Relaxed structures from a DFT study of Sb on Zr's site at the I2 stacking fault on (0001) in Zr (P63/mmc)

They can include metastable forms and reference structures, such as a clean host or a free molecule. Learned potentials proposed many of the starting structures, and made any amorphous part.

A guest at one site (SbZr119), relaxed in r2SCAN:
120
Lattice="9.7341 -5.62 0 0 11.24 0 -1.6224 -0.9367 25.819" pbc="T T T"
Zr 6.493 -3.75 2.554
Zr 1.62 -0.937 2.575
Zr 4.866 -0.932 2.56
Zr 8.104 -0.94 2.559
Zr -0.001 1.871 2.575
Zr 3.239 1.87 2.554
Zr 6.493 1.868 2.559
Zr 1.626 4.68 2.56
Zr 4.865 4.689 2.559
Zr 8.11 4.683 2.576
Zr -0.001 7.498 2.554
Zr 3.238 7.489 2.559
Zr 4.854 -2.804 5.118
Zr 8.111 -2.811 5.137
Zr 3.245 0.002 5.138
Zr 6.488 -0.001 5.147
Zr 1.624 2.81 5.138
Zr 4.879 2.817 5.118
Zr 8.111 2.807 5.138
Zr -0.001 5.606 5.118
Zr 3.243 5.619 5.147
Zr 6.486 5.621 5.138
Zr 1.621 8.43 5.137
Zr -0.001 0 5.163
Zr 6.445 -3.726 7.686
Zr 8.112 -0.966 7.721
Zr 1.581 -0.919 7.747
Zr 4.835 -0.933 7.722
Zr -0.005 1.829 7.747
Zr 3.283 1.895 7.688
Zr 6.505 1.89 7.722
Zr 1.61 4.654 7.722
Zr 4.889 4.689 7.722
Zr 8.142 4.701 7.748
Zr -0.005 7.445 7.686
Zr 3.22 7.508 7.721
Zr 8.13 -2.859 10.302
Zr 4.869 -2.817 10.305
Sb -0.003 -0.002 10.326
Zr 3.184 0 10.301
Zr 6.484 -0.003 10.294
Zr 1.592 2.758 10.301
Zr 4.858 2.805 10.306
Zr 8.138 2.854 10.304
Zr -0.005 5.625 10.305
Zr 3.239 5.616 10.294
Zr 6.541 5.621 10.304
Zr 1.589 8.471 10.302
Zr 8.132 -4.691 12.872
Zr 3.3 -1.899 12.923
Zr 6.522 -1.877 12.881
Zr 1.608 0.929 12.872
Zr 4.852 0.919 12.88
Zr 8.109 0.966 12.88
Zr 3.222 3.742 12.88
Zr 6.443 3.72 12.926
Zr 0.006 3.807 12.923
Zr 4.891 6.54 12.88
Zr 1.636 6.586 12.881
Zr 0.004 9.388 12.872
Zr 6.506 -3.753 15.462
Zr 1.623 -0.933 15.471
Zr 4.878 -0.936 15.484
Zr 8.117 -0.926 15.485
Zr 0.003 1.872 15.471
Zr 3.238 1.869 15.463
Zr 6.487 1.869 15.484
Zr 1.629 4.693 15.484
Zr 4.862 4.683 15.484
Zr 8.12 4.688 15.473
Zr 0.003 7.511 15.462
Zr 3.257 7.493 15.485
Zr 8.115 -4.683 18.055
Zr 3.246 -1.87 18.074
Zr 6.491 -1.875 18.064
Zr 1.623 0.937 18.054
Zr 4.867 0.939 18.065
Zr 8.114 0.939 18.065
Zr 0.003 3.746 18.074
Zr 3.247 3.745 18.065
Zr 6.492 3.748 18.073
Zr 1.621 6.559 18.064
Zr 4.871 6.558 18.065
Zr 0.002 9.369 18.055
Zr 6.492 -3.747 20.636
Zr 1.622 -0.935 20.641
Zr 4.869 -0.936 20.641
Zr 8.113 -0.937 20.64
Zr 0.001 1.873 20.641
Zr 3.245 1.873 20.637
Zr 6.491 1.875 20.641
Zr 1.624 4.684 20.641
Zr 4.869 4.684 20.641
Zr 8.113 4.684 20.642
Zr 0.001 7.495 20.636
Zr 3.245 7.495 20.64
Zr 8.111 -4.686 23.22
Zr 3.243 -1.874 23.223
Zr 6.49 -1.875 23.221
Zr 1.622 0.937 23.219
Zr 4.867 0.937 23.221
Zr 8.112 0.936 23.219
Zr -0.001 3.746 23.223
Zr 3.244 3.746 23.221
Zr 6.49 3.747 23.226
Zr 1.621 6.558 23.221
Zr 4.866 6.557 23.219
Zr -0.002 9.367 23.22
Zr 6.492 -3.748 25.797
Zr -1.621 -0.936 25.805
Zr 1.622 -0.937 25.799
Zr 4.868 -0.936 25.799
Zr 8.112 -0.934 25.799
Zr -0.001 1.873 25.799
Zr 3.245 1.874 25.797
Zr 6.489 1.875 25.8
Zr 1.623 4.684 25.799
Zr 4.868 4.683 25.8
Zr 0 7.497 25.797
Zr 3.247 7.492 25.799

A guest at one site (SbZr119), relaxed in r2SCAN:
120
Lattice="9.7341 -5.62 0 0 11.24 0 -1.6224 -0.9367 25.819" pbc="T T T"
Zr 6.49 -3.746 2.565
Zr 1.628 -0.93 2.561
Zr 4.86 -0.929 2.56
Zr 8.124 -0.943 2.554
Zr 0.009 1.875 2.561
Zr 3.241 1.871 2.584
Zr 6.48 1.873 2.56
Zr 1.625 4.673 2.56
Zr 4.862 4.675 2.56
Zr 8.097 4.675 2.553
Zr 0.001 7.494 2.565
Zr 3.245 7.507 2.554
Zr 4.87 -2.775 5.126
Zr 8.142 -2.832 5.127
Zr -0.051 -0.03 5.109
Zr 6.537 -0.03 5.112
Zr 8.08 2.788 5.126
Zr 0.032 5.605 5.126
Zr 6.454 5.604 5.126
Zr 3.243 5.676 5.112
Zr 1.619 8.467 5.127
Zr 3.244 0.035 5.158
Zr 1.652 2.792 5.158
Zr 4.836 2.792 5.158
Zr 6.485 -3.749 7.708
Zr 8.157 -0.967 7.719
Zr 1.589 -0.896 7.714
Zr 4.892 -0.898 7.713
Zr 0.018 1.824 7.714
Zr 6.461 1.823 7.713
Sb 3.24 1.871 7.74
Zr 1.669 4.686 7.713
Zr 4.81 4.684 7.713
Zr 8.059 4.653 7.717
Zr -0.004 7.49 7.708
Zr 3.241 7.548 7.719
Zr 4.877 -2.773 10.304
Zr 8.134 -2.846 10.303
Zr -0.067 -0.039 10.328
Zr 3.242 0.018 10.29
Zr 6.547 -0.038 10.329
Zr 1.637 2.798 10.29
Zr 4.844 2.797 10.289
Zr 8.079 2.774 10.301
Zr 0.037 5.61 10.304
Zr 6.442 5.61 10.301
Zr 3.24 5.689 10.329
Zr 1.602 8.467 10.303
Zr 8.107 -4.683 12.904
Zr 3.249 -1.866 12.872
Zr 6.501 -1.876 12.905
Zr 1.629 0.941 12.87
Zr 4.867 0.94 12.871
Zr 8.124 0.937 12.905
Zr 0.008 3.746 12.872
Zr 3.248 3.745 12.871
Zr 6.488 3.746 12.87
Zr 1.626 6.568 12.905
Zr 4.873 6.568 12.905
Zr -0.002 9.363 12.904
Zr 6.494 -3.744 15.494
Zr 1.627 -0.931 15.471
Zr 4.871 -0.931 15.472
Zr 8.121 -0.937 15.481
Zr 0.007 1.875 15.471
Zr 3.248 1.875 15.466
Zr 6.491 1.877 15.471
Zr 1.629 4.684 15.472
Zr 4.871 4.683 15.471
Zr 8.11 4.682 15.48
Zr 0.005 7.496 15.494
Zr 3.249 7.502 15.481
Zr 8.115 -4.682 18.069
Zr 3.245 -1.871 18.065
Zr 6.489 -1.872 18.071
Zr 1.622 0.937 18.066
Zr 4.869 0.937 18.064
Zr 8.111 0.938 18.069
Zr 0.003 3.746 18.065
Zr 3.246 3.748 18.064
Zr 6.489 3.747 18.066
Zr 1.624 6.556 18.071
Zr 4.868 6.556 18.069
Zr 0.002 9.369 18.069
Zr 6.491 -3.747 20.644
Zr 1.624 -0.935 20.642
Zr 4.867 -0.935 20.64
Zr 8.114 -0.938 20.642
Zr 0.003 1.874 20.642
Zr 3.247 1.874 20.641
Zr 6.489 1.873 20.64
Zr 1.624 4.682 20.64
Zr 4.867 4.683 20.64
Zr 8.113 4.684 20.64
Zr 0 7.494 20.644
Zr 3.245 7.496 20.642
Zr 8.113 -4.683 23.223
Zr 3.243 -1.873 23.222
Zr 6.487 -1.873 23.222
Zr 1.623 0.937 23.223
Zr 4.867 0.938 23.222
Zr 8.111 0.937 23.222
Zr -0.001 3.746 23.222
Zr 3.245 3.746 23.222
Zr 6.491 3.747 23.221
Zr 1.622 6.555 23.222
Zr 4.867 6.556 23.222
Zr 0 9.367 23.223
Zr 3.247 -3.746 25.798
Zr 6.49 -3.748 25.799
Zr -1.619 -0.935 25.799
Zr 1.623 -0.934 25.809
Zr 4.866 -0.935 25.799
Zr 0.003 1.872 25.809
Zr 3.243 1.873 25.811
Zr 6.492 1.872 25.799
Zr -1.621 4.685 25.798
Zr 1.623 4.681 25.799
Zr 4.867 4.686 25.799
Zr -0.001 7.494 25.799

A guest at one site (SbZr119), relaxed in r2SCAN:
120
Lattice="9.7341 -5.62 0 0 11.24 0 -1.6224 -0.9367 25.819" pbc="T T T"
Zr 6.488 -3.747 2.558
Zr 8.141 -0.955 2.557
Zr 1.61 -0.881 2.556
Zr 4.878 -0.881 2.556
Zr 0.042 1.835 2.556
Zr 6.446 1.835 2.556
Sb 3.243 1.873 2.553
Zr 1.676 4.665 2.556
Zr 4.812 4.665 2.556
Zr 8.08 4.665 2.556
Zr -0.001 7.493 2.558
Zr 3.244 7.528 2.557
Zr 4.866 -2.766 5.123
Zr 8.148 -2.834 5.123
Zr 3.243 0.038 5.115
Zr 1.654 2.789 5.115
Zr 4.832 2.79 5.114
Zr 8.071 2.785 5.123
Zr 0.038 5.597 5.123
Zr 6.447 5.597 5.123
Zr 1.62 8.474 5.123
Zr -0.052 -0.03 5.154
Zr 6.536 -0.029 5.155
Zr 3.243 5.675 5.155
Zr 6.484 -3.749 7.699
Zr 1.625 -0.931 7.717
Zr 4.85 -0.931 7.719
Zr 8.117 -0.945 7.717
Zr 0.006 1.873 7.717
Zr 3.24 1.871 7.706
Zr 6.473 1.875 7.718
Zr 1.619 4.666 7.719
Zr 4.86 4.668 7.718
Zr 8.097 4.675 7.717
Zr -0.005 7.49 7.699
Zr 3.24 7.502 7.717
Zr 4.863 -2.822 10.299
Zr 8.1 -2.81 10.297
Zr 0.002 0.001 10.309
Zr 3.241 -0.002 10.296
Zr 6.478 0 10.308
Zr 1.618 2.808 10.296
Zr 4.862 2.807 10.296
Zr 8.114 2.81 10.298
Zr -0.012 5.622 10.299
Zr 3.239 5.61 10.308
Zr 6.49 5.622 10.298
Zr 1.617 8.42 10.297
Zr 8.115 -4.679 12.891
Zr 3.249 -1.872 12.889
Zr 6.495 -1.872 12.893
Zr 1.627 0.939 12.898
Zr 4.872 0.94 12.896
Zr 8.118 0.94 12.893
Zr 0.004 3.75 12.889
Zr 3.25 3.749 12.896
Zr 6.496 3.751 12.892
Zr 1.626 6.561 12.893
Zr 4.873 6.56 12.893
Zr 0.005 9.368 12.891
Zr 6.496 -3.745 15.483
Zr 1.629 -0.935 15.482
Zr 4.871 -0.934 15.48
Zr 8.119 -0.934 15.481
Zr 0.005 1.878 15.482
Zr 3.251 1.877 15.487
Zr 6.495 1.877 15.482
Zr 1.627 4.686 15.48
Zr 4.873 4.687 15.482
Zr 8.119 4.688 15.48
Zr 0.005 7.498 15.483
Zr 3.25 7.498 15.481
Zr 8.113 -4.682 18.071
Zr 3.246 -1.873 18.069
Zr 6.49 -1.871 18.07
Zr 1.624 0.937 18.071
Zr 4.869 0.938 18.071
Zr 8.113 0.938 18.071
Zr 0.001 3.748 18.069
Zr 3.247 3.748 18.071
Zr 6.493 3.749 18.068
Zr 1.625 6.556 18.07
Zr 4.869 6.557 18.071
Zr 0.002 9.368 18.071
Zr 6.487 -3.746 20.645
Zr 4.866 -0.935 20.641
Zr 8.112 -0.933 20.645
Zr 6.494 1.873 20.645
Zr 1.624 4.682 20.641
Zr 4.869 4.687 20.645
Zr 8.115 4.685 20.641
Zr -0.001 7.491 20.645
Zr 3.248 7.491 20.645
Zr 1.623 -0.935 20.65
Zr 0.001 1.873 20.65
Zr 3.245 1.873 20.652
Zr 8.119 -4.683 23.222
Zr 3.239 -1.867 23.221
Zr 6.505 -1.882 23.22
Zr 1.621 0.936 23.236
Zr 4.86 0.938 23.222
Zr 8.113 0.937 23.238
Zr 0.003 3.738 23.221
Zr 3.242 3.74 23.222
Zr 6.473 3.737 23.219
Zr 1.623 6.574 23.22
Zr 4.868 6.557 23.238
Zr 0.004 9.372 23.222
Zr 6.526 -3.769 25.803
Zr 3.247 -3.704 25.802
Zr 4.914 -0.964 25.772
Zr 1.622 -0.9 25.809
Zr 0.032 1.854 25.809
Zr 3.213 1.855 25.81
Zr 6.453 1.85 25.803
Zr -1.584 4.664 25.802
Zr 1.622 4.737 25.772
Zr 4.829 4.664 25.803
Zr 8.063 4.655 25.771
Zr -0.001 7.537 25.803

A guest at one site (SbZr119), relaxed in r2SCAN:
120
Lattice="9.7341 -5.62 0 0 11.24 0 -1.6224 -0.9367 25.819" pbc="T T T"
Zr 1.59 -0.919 2.545
Zr -0.001 1.837 2.545
Zr 8.141 4.7 2.543
Zr 6.441 -3.719 2.58
Zr 8.11 -0.979 2.551
Zr 4.829 -0.915 2.55
Zr 3.293 1.901 2.581
Zr 6.526 1.893 2.55
Zr 1.622 4.64 2.55
Zr 4.903 4.705 2.55
Zr 0 7.438 2.58
Zr 3.207 7.513 2.551
Zr 4.851 -2.803 5.131
Zr 8.115 -2.817 5.129
Zr 0 0 5.114
Zr 3.235 -0.002 5.127
Zr 6.487 -0.001 5.113
Zr 1.616 2.803 5.127
Zr 4.882 2.818 5.131
Zr 8.114 2.815 5.128
Zr -0.002 5.602 5.131
Zr 3.242 5.618 5.113
Zr 6.495 5.619 5.128
Zr 1.618 8.437 5.129
Zr 6.487 -3.75 7.718
Zr 1.618 -0.939 7.706
Zr 4.867 -0.938 7.714
Zr 8.103 -0.936 7.714
Zr -0.005 1.871 7.706
Zr 3.238 1.869 7.716
Zr 6.483 1.866 7.714
Zr 1.621 4.684 7.714
Zr 4.857 4.682 7.714
Zr 8.107 4.681 7.704
Zr -0.005 7.493 7.718
Zr 3.241 7.485 7.714
Zr 4.864 -2.814 10.303
Zr 8.108 -2.812 10.304
Zr -0.006 -0.004 10.303
Zr 3.241 -0.004 10.301
Zr 6.485 -0.003 10.303
Zr 1.618 2.809 10.301
Zr 4.86 2.806 10.302
Zr 8.105 2.807 10.303
Zr -0.005 5.619 10.303
Zr 3.24 5.618 10.303
Zr 6.483 5.615 10.303
Zr 1.619 8.428 10.304
Zr 8.116 -4.681 12.896
Zr 3.25 -1.87 12.894
Zr 6.495 -1.87 12.894
Zr 1.625 0.938 12.89
Zr 4.872 0.939 12.893
Zr 8.117 0.941 12.894
Zr 0.005 3.749 12.894
Zr 3.249 3.75 12.893
Zr 6.494 3.749 12.897
Zr 1.628 6.56 12.894
Zr 4.873 6.559 12.894
Zr 0.004 9.369 12.896
Zr 6.493 -3.743 15.482
Zr 1.629 -0.932 15.482
Zr 4.872 -0.933 15.483
Zr 8.118 -0.934 15.483
Zr 0.007 1.876 15.482
Zr 3.25 1.876 15.481
Zr 6.492 1.873 15.483
Zr 1.628 4.685 15.483
Zr 4.868 4.686 15.483
Zr 8.115 4.685 15.481
Zr 0.005 7.494 15.482
Zr 3.25 7.497 15.483
Zr 8.113 -4.682 18.078
Zr 3.249 -1.872 18.072
Zr 6.488 -1.87 18.072
Zr 1.621 0.936 18.069
Zr 4.867 0.934 18.073
Zr 8.113 0.94 18.069
Zr 0.004 3.75 18.072
Zr 3.242 3.749 18.073
Zr 6.491 3.747 18.079
Zr 1.625 6.554 18.072
Zr 4.87 6.556 18.069
Zr 0.002 9.367 18.078
Zr 6.496 -3.753 20.644
Zr 8.111 -0.953 20.641
Zr 1.617 -0.937 20.644
Zr -0.003 1.868 20.644
Zr 3.26 1.882 20.641
Zr 6.493 1.881 20.644
Zr 4.875 4.683 20.644
Zr -0.002 7.502 20.644
Zr 3.23 7.501 20.641
Zr 4.867 -0.938 20.659
Zr 1.622 4.684 20.659
Zr 8.115 4.685 20.655
Zr 8.112 -4.721 23.233
Zr 3.208 -1.851 23.227
Zr 6.488 -1.916 23.227
Zr 8.112 0.882 23.198
Zr 1.671 0.965 23.198
Zr 4.906 0.957 23.227
Zr 0.001 3.704 23.227
Zr 3.281 3.77 23.227
Zr 6.521 3.765 23.233
Zr 1.584 6.576 23.227
Zr 4.82 6.584 23.198
Zr -0.032 9.386 23.233
Zr 6.479 -3.803 25.798
Zr 8.112 -0.972 25.796
Zr 1.579 -0.899 25.797
Zr 4.867 -0.937 25.797
Zr 0.011 1.817 25.797
Zr 3.276 1.891 25.797
Zr 6.544 1.892 25.797
Zr 1.622 4.684 25.797
Zr 4.91 4.722 25.797
Sb 8.112 4.683 25.798
Zr -0.054 7.512 25.798
Zr 3.214 7.511 25.796
